Relaxed structures from a DFT study of Pt on Si's site in SiC (P63mc); 4H polytype, hexagonal (h) Si site

They can include metastable forms, forms that only their symmetry keeps from distorting, and reference structures, such as a clean host or a free molecule. Many lattices were held, and may come from another functional.

A supercell with the defect (36 C, 1 Pt and 35 Si atoms, charge -1, net moment 3 μB), relaxed in r2SCAN:
72
Lattice="9.228 0 0 4.614 7.9917 0 0 0 10.0714" pbc="T T T"
Si 3.074 0 0.007
Si 6.155 0 0.007
Si 4.614 2.667 0.007
Si 3.081 5.324 0.007
Si 6.149 5.324 0.007
Si 9.229 5.324 0.007
C 1.692 2.751 1.82
C 7.538 2.751 1.82
C 4.614 7.813 1.82
C 4.614 2.659 1.892
C 6.156 5.328 1.892
C 9.229 5.328 1.891
C 12.301 5.328 1.892
C 7.692 7.989 1.891
C 10.765 7.99 1.891
Si 3.08 1.779 2.518
Si 6.149 1.779 2.517
Pt 9.228 1.774 2.516
Si 4.615 4.438 2.513
Si 7.685 4.44 2.518
Si 10.773 4.44 2.517
Si 6.151 7.097 2.517
Si 9.229 7.102 2.517
Si 12.306 7.097 2.518
C 3.076 1.777 4.414
C 6.153 1.777 4.414
C 4.615 4.439 4.411
C 7.689 4.437 4.414
C 10.768 4.437 4.414
C 6.15 7.102 4.414
C 9.229 7.102 4.414
C 12.307 7.102 4.414
C 9.229 1.775 4.61
Si 3.073 0.001 5.033
Si 6.156 0.001 5.033
Si 4.615 2.661 5.031
Si 3.075 5.327 5.031
Si 6.154 5.327 5.031
Si 9.229 5.322 5.033
Si 1.542 2.665 5.061
Si 7.687 2.665 5.061
Si 4.615 7.986 5.061
C 1.553 2.671 6.949
C 4.615 2.662 6.916
C 7.677 2.671 6.949
C 3.076 5.327 6.916
C 6.153 5.327 6.916
C 9.229 5.327 6.923
C 4.615 7.974 6.949
C 7.691 7.99 6.923
C 10.766 7.99 6.923
Si 1.539 0.886 7.562
Si 4.615 0.889 7.555
Si 7.69 0.886 7.562
Si 3.087 3.556 7.557
Si 6.143 3.556 7.557
Si 9.229 3.551 7.562
Si 4.615 6.203 7.557
Si 7.689 6.214 7.555
Si 10.768 6.214 7.555
C 1.541 0.885 9.448
C 4.614 0.888 9.449
C 7.688 0.885 9.448
C 3.091 3.559 9.431
C 6.138 3.559 9.431
C 9.229 3.554 9.448
C 4.615 6.198 9.431
C 7.69 6.214 9.45
C 10.768 6.214 9.45
Si 1.55 2.669 10.061
Si 7.68 2.669 10.061
Si 4.614 7.978 10.061

A supercell with the defect (128 C, 1 Pt and 127 Si atoms, charge -1, net moment 3 μB), relaxed in r2SCAN:
256
Lattice="12.304 0 0 6.152 10.6556 0 0 0 20.1428" pbc="T T T"
Si 3.071 0.001 0.004
Si 6.151 0.001 0.003
Si 9.231 0.001 0.004
Si 4.614 2.666 -0.001
Si 7.689 2.666 -0.001
Si 3.078 5.326 0
Si 6.151 5.327 -0.002
Si 9.224 5.326 0.001
Si 12.303 5.323 0.004
Si 4.616 7.989 0
Si 7.687 7.989 0.001
Si 10.763 7.99 0.003
Si 13.842 7.99 0.003
C 1.699 2.757 1.817
C 10.607 2.758 1.819
C 6.153 10.471 1.819
C 4.634 2.664 1.887
C 7.671 2.664 1.887
C 3.086 5.345 1.887
C 6.153 5.328 1.885
C 9.219 5.345 1.887
C 12.303 5.33 1.889
C 4.604 7.976 1.887
C 7.7 7.975 1.887
C 10.766 7.991 1.89
C 13.841 7.992 1.89
C 9.23 10.653 1.889
C 12.303 10.654 1.89
C 15.377 10.653 1.889
Si 3.089 1.78 2.518
Si 6.153 1.778 2.517
Si 9.218 1.78 2.518
Pt 12.305 1.777 2.509
Si 4.615 4.441 2.514
Si 7.692 4.441 2.514
Si 10.755 4.448 2.516
Si 13.852 4.449 2.517
Si 6.154 7.105 2.513
Si 9.225 7.102 2.515
Si 12.304 7.102 2.517
Si 15.383 7.104 2.517
Si 7.691 9.754 2.516
Si 10.765 9.769 2.517
Si 13.844 9.769 2.517
Si 16.917 9.757 2.517
C 3.08 1.78 4.415
C 6.154 1.777 4.415
C 9.228 1.78 4.416
C 4.617 4.442 4.413
C 7.691 4.442 4.412
C 10.764 4.442 4.415
C 13.847 4.442 4.415
C 6.154 7.105 4.412
C 9.229 7.105 4.414
C 12.306 7.104 4.413
C 15.382 7.105 4.414
C 7.69 9.766 4.415
C 10.767 9.769 4.413
C 13.844 9.769 4.414
C 16.921 9.766 4.415
C 12.306 1.778 4.606
Si 3.071 0.003 5.031
Si 6.153 0.001 5.033
Si 9.234 0.004 5.032
Si 4.614 2.664 5.034
Si 7.692 2.664 5.034
Si 3.076 5.328 5.034
Si 6.153 5.329 5.033
Si 9.23 5.327 5.034
Si 12.304 5.322 5.031
Si 4.615 7.994 5.034
Si 7.69 7.994 5.034
Si 10.766 7.992 5.032
Si 13.843 7.992 5.033
Si 1.543 2.667 5.058
Si 10.763 2.667 5.058
Si 6.153 10.652 5.058
C 3.075 0 6.925
C 6.152 0 6.925
C 9.229 0 6.926
C 4.616 2.666 6.928
C 7.689 2.666 6.928
C 3.078 5.328 6.928
C 6.152 5.328 6.925
C 9.226 5.328 6.927
C 12.304 5.327 6.925
C 4.615 7.99 6.927
C 7.689 7.99 6.927
C 10.766 7.991 6.924
C 13.842 7.991 6.925
C 1.552 2.672 6.953
C 10.752 2.672 6.953
C 6.152 10.64 6.953
Si 1.536 0.888 7.559
Si 4.612 0.888 7.552
Si 7.69 0.888 7.552
Si 10.766 0.888 7.559
Si 3.081 3.554 7.566
Si 6.151 3.551 7.554
Si 9.222 3.554 7.565
Si 12.303 3.55 7.559
Si 4.613 6.215 7.554
Si 7.689 6.215 7.554
Si 10.765 6.214 7.552
Si 13.841 6.214 7.552
Si 6.151 8.873 7.565
Si 9.226 8.879 7.552
Si 12.303 8.879 7.551
Si 15.38 8.879 7.552
C 4.612 0.887 9.449
C 7.688 0.887 9.449
C 10.764 6.214 9.449
C 13.84 6.214 9.449
C 9.226 8.878 9.449
C 12.302 8.878 9.447
C 15.378 8.878 9.449
C 1.537 0.886 9.455
C 10.763 0.886 9.455
C 3.079 3.553 9.459
C 6.15 3.55 9.45
C 9.221 3.553 9.459
C 12.302 3.551 9.455
C 4.612 6.214 9.45
C 7.688 6.214 9.45
C 6.15 8.872 9.458
Si 6.151 -0.001 10.07
Si 1.538 2.664 10.073
Si 4.614 2.663 10.074
Si 7.687 2.663 10.074
Si 10.764 2.664 10.073
Si 3.076 5.328 10.074
Si 6.151 5.327 10.071
Si 9.226 5.328 10.074
Si 12.303 5.327 10.072
Si 4.613 7.989 10.074
Si 7.689 7.989 10.074
Si 10.765 7.991 10.07
Si 13.841 7.991 10.07
Si 6.151 10.653 10.073
Si 9.227 10.654 10.072
Si 15.379 10.654 10.072
C 0 -0.001 11.961
C 3.077 -0.001 11.96
C 6.152 -0.001 11.958
C 9.227 -0.001 11.96
C 1.538 2.664 11.961
C 4.615 2.663 11.961
C 7.689 2.663 11.961
C 10.765 2.664 11.961
C 3.076 5.329 11.961
C 6.152 5.328 11.959
C 9.228 5.329 11.961
C 12.304 5.329 11.96
C 4.613 7.991 11.961
C 7.691 7.991 11.961
C 10.766 7.992 11.958
C 13.841 7.992 11.958
Si 3.077 1.776 12.59
Si 6.153 1.775 12.59
Si 9.229 1.776 12.59
Si 12.305 1.777 12.59
Si 4.615 4.44 12.59
Si 7.691 4.44 12.59
Si 10.767 4.441 12.59
Si 13.842 4.441 12.59
Si 6.153 7.104 12.59
Si 9.23 7.105 12.59
Si 12.305 7.105 12.59
Si 15.379 7.105 12.59
Si 7.691 9.768 12.59
Si 10.767 9.768 12.59
Si 13.842 9.768 12.59
Si 16.918 9.768 12.59
C 3.078 1.777 14.481
C 6.154 1.776 14.48
C 9.23 1.777 14.482
C 12.306 1.778 14.481
C 4.616 4.442 14.481
C 7.692 4.442 14.481
C 10.768 4.442 14.482
C 13.844 4.442 14.481
C 6.154 7.106 14.481
C 9.232 7.106 14.48
C 12.306 7.106 14.482
C 15.38 7.107 14.48
C 7.693 9.77 14.482
C 10.769 9.769 14.482
C 13.843 9.769 14.482
C 16.92 9.77 14.482
Si 0.001 0.001 15.107
Si 3.078 0.001 15.108
Si 6.153 0 15.109
Si 9.229 0.001 15.108
Si 1.539 2.665 15.107
Si 4.616 2.663 15.105
Si 7.69 2.663 15.105
Si 10.767 2.665 15.107
Si 3.077 5.33 15.105
Si 6.153 5.329 15.106
Si 9.23 5.33 15.105
Si 12.305 5.329 15.108
Si 4.613 7.992 15.105
Si 7.693 7.992 15.105
Si 10.767 7.993 15.109
Si 13.843 7.993 15.109
C 3.077 0 16.991
C 6.152 0 16.994
C 9.227 0 16.991
C 1.54 2.665 16.989
C 4.617 2.662 16.985
C 7.688 2.662 16.986
C 10.765 2.665 16.99
C 6.152 5.328 16.99
C 9.228 5.331 16.986
C 12.304 5.329 16.991
C 15.38 5.332 16.985
C 7.693 7.99 16.986
C 10.767 7.992 16.994
C 13.842 7.992 16.994
C 16.915 7.991 16.986
C 6.152 10.654 16.99
Si 1.538 0.887 17.626
Si 4.613 0.888 17.627
Si 7.69 0.888 17.627
Si 10.765 0.887 17.626
Si 3.082 3.555 17.616
Si 6.152 3.551 17.624
Si 9.221 3.555 17.616
Si 12.304 3.552 17.626
Si 4.613 6.215 17.624
Si 7.69 6.215 17.624
Si 10.765 6.214 17.627
Si 13.842 6.214 17.627
Si 6.152 8.872 17.616
Si 9.227 8.879 17.627
Si 12.303 8.879 17.629
Si 15.38 8.879 17.627
C 1.538 0.885 19.511
C 4.612 0.887 19.518
C 7.688 0.887 19.518
C 10.762 0.885 19.511
C 3.089 3.559 19.491
C 6.15 3.551 19.513
C 9.212 3.558 19.492
C 12.302 3.552 19.511
C 4.613 6.214 19.513
C 7.688 6.214 19.513
C 10.764 6.213 19.518
C 13.841 6.213 19.518
C 6.15 8.862 19.492
C 9.225 8.878 19.518
C 12.302 8.878 19.52
C 15.379 8.878 19.518
Si 1.548 2.669 20.129
Si 10.755 2.669 20.13
Si 6.151 10.643 20.13

A supercell with the defect (36 C, 1 Pt and 35 Si atoms, charge -1, net moment 3 μB), relaxed in HSE06 with r2SCAN's correction to the forces for the k-mesh:
72
Lattice="9.2062 0 0 4.6031 7.9728 0 0 0 10.0483" pbc="T T T"
Si 4.6 2.66 0.006
Si 3.07 5.311 0.006
Si 6.13 5.311 0.006
Si 9.203 5.31 0.005
Si 7.666 7.972 0.005
Si 10.74 7.972 0.005
C 1.684 2.743 1.816
C 7.524 2.742 1.817
C 4.603 7.8 1.816
C 4.603 2.653 1.887
C 6.141 5.316 1.887
C 9.206 5.317 1.886
C 12.271 5.317 1.887
C 7.674 7.971 1.886
C 10.739 7.971 1.886
Si 3.075 1.777 2.511
Si 6.136 1.778 2.511
Pt 9.21 1.773 2.506
Si 4.605 4.431 2.506
Si 7.669 4.432 2.511
Si 10.749 4.433 2.511
Si 6.138 7.083 2.511
Si 9.209 7.089 2.51
Si 12.279 7.083 2.511
C 3.074 1.779 4.403
C 6.144 1.78 4.403
C 4.609 4.435 4.4
C 7.677 4.434 4.403
C 10.748 4.434 4.402
C 6.141 7.092 4.403
C 9.212 7.093 4.402
C 12.283 7.092 4.403
C 9.212 1.778 4.59
Si 3.068 0.005 5.019
Si 6.144 0.005 5.019
Si 1.541 2.663 5.046
Si 4.606 2.659 5.017
Si 7.671 2.663 5.047
Si 3.07 5.319 5.017
Si 6.142 5.319 5.017
Si 9.209 5.314 5.019
Si 4.606 7.972 5.047
C 3.07 0 6.906
C 6.138 0 6.906
C 1.549 2.666 6.931
C 4.604 2.657 6.899
C 7.658 2.666 6.931
C 3.069 5.316 6.899
C 6.139 5.316 6.899
C 9.207 5.316 6.906
C 4.604 7.956 6.931
Si 1.533 0.883 7.542
Si 4.601 0.885 7.537
Si 7.669 0.883 7.542
Si 3.077 3.547 7.538
Si 6.125 3.547 7.538
Si 9.204 3.542 7.542
Si 4.601 6.187 7.538
Si 7.668 6.198 7.537
Si 10.74 6.198 7.537
C 1.531 0.879 9.424
C 4.597 0.882 9.426
C 7.663 0.879 9.424
C 3.077 3.547 9.408
C 6.117 3.546 9.408
C 9.2 3.542 9.424
C 4.597 6.179 9.408
C 7.665 6.195 9.426
C 10.735 6.195 9.426
Si 1.542 2.662 10.035
Si 7.658 2.662 10.036
Si 4.6 7.958 10.035

A supercell with the defect (36 C, 1 Pt and 35 Si atoms, charge -1, net moment 3 μB), relaxed in PBEsol with r2SCAN's correction to the forces for the k-mesh:
72
Lattice="9.2371 0 0 4.6185 7.9995 0 0 0 10.0796" pbc="T T T"
Si 4.614 2.668 0.007
Si 3.079 5.329 0.007
Si 6.151 5.328 0.008
Si 9.233 5.328 0.005
Si 7.691 7.998 0.005
Si 10.775 7.998 0.005
C 1.68 2.747 1.825
C 7.557 2.747 1.824
C 4.618 7.835 1.824
C 4.618 2.661 1.894
C 6.162 5.334 1.894
C 9.237 5.335 1.891
C 12.313 5.335 1.893
C 7.7 7.997 1.891
C 10.774 7.998 1.891
Si 3.084 1.781 2.521
Si 6.159 1.781 2.52
Pt 9.239 1.778 2.515
Si 4.621 4.446 2.515
Si 7.698 4.446 2.52
Si 10.782 4.447 2.52
Si 6.16 7.11 2.52
Si 9.24 7.112 2.517
Si 12.319 7.11 2.52
C 3.085 1.786 4.417
C 6.165 1.786 4.416
C 7.703 4.45 4.416
C 10.785 4.449 4.416
C 4.625 4.451 4.414
C 6.163 7.116 4.416
C 9.244 7.117 4.415
C 12.324 7.116 4.416
C 9.244 1.784 4.594
Si 3.079 0.006 5.036
Si 6.165 0.006 5.035
Si 4.622 2.669 5.033
Si 3.081 5.337 5.033
Si 6.163 5.338 5.033
Si 9.24 5.333 5.035
Si 1.547 2.673 5.06
Si 7.697 2.673 5.059
Si 4.622 7.998 5.059
C 6.158 -0.001 6.927
C 4.619 2.665 6.921
C 3.079 5.333 6.921
C 6.159 5.333 6.921
C 9.238 5.334 6.927
C 7.699 7.999 6.927
C 1.554 2.674 6.951
C 7.685 2.674 6.951
C 4.619 7.984 6.951
Si 1.538 0.886 7.564
Si 4.616 0.888 7.561
Si 7.695 0.886 7.564
Si 3.087 3.559 7.562
Si 6.146 3.559 7.562
Si 9.235 3.554 7.564
Si 4.617 6.208 7.562
Si 7.694 6.218 7.561
Si 10.776 6.219 7.56
C 3.086 3.558 9.44
C 6.137 3.557 9.44
C 4.612 6.2 9.439
C 1.536 0.881 9.452
C 4.611 0.885 9.456
C 7.687 0.882 9.452
C 9.231 3.554 9.452
C 7.69 6.216 9.456
C 10.771 6.216 9.456
Si 1.543 2.668 10.067
Si 7.686 2.669 10.066
Si 4.614 7.988 10.066
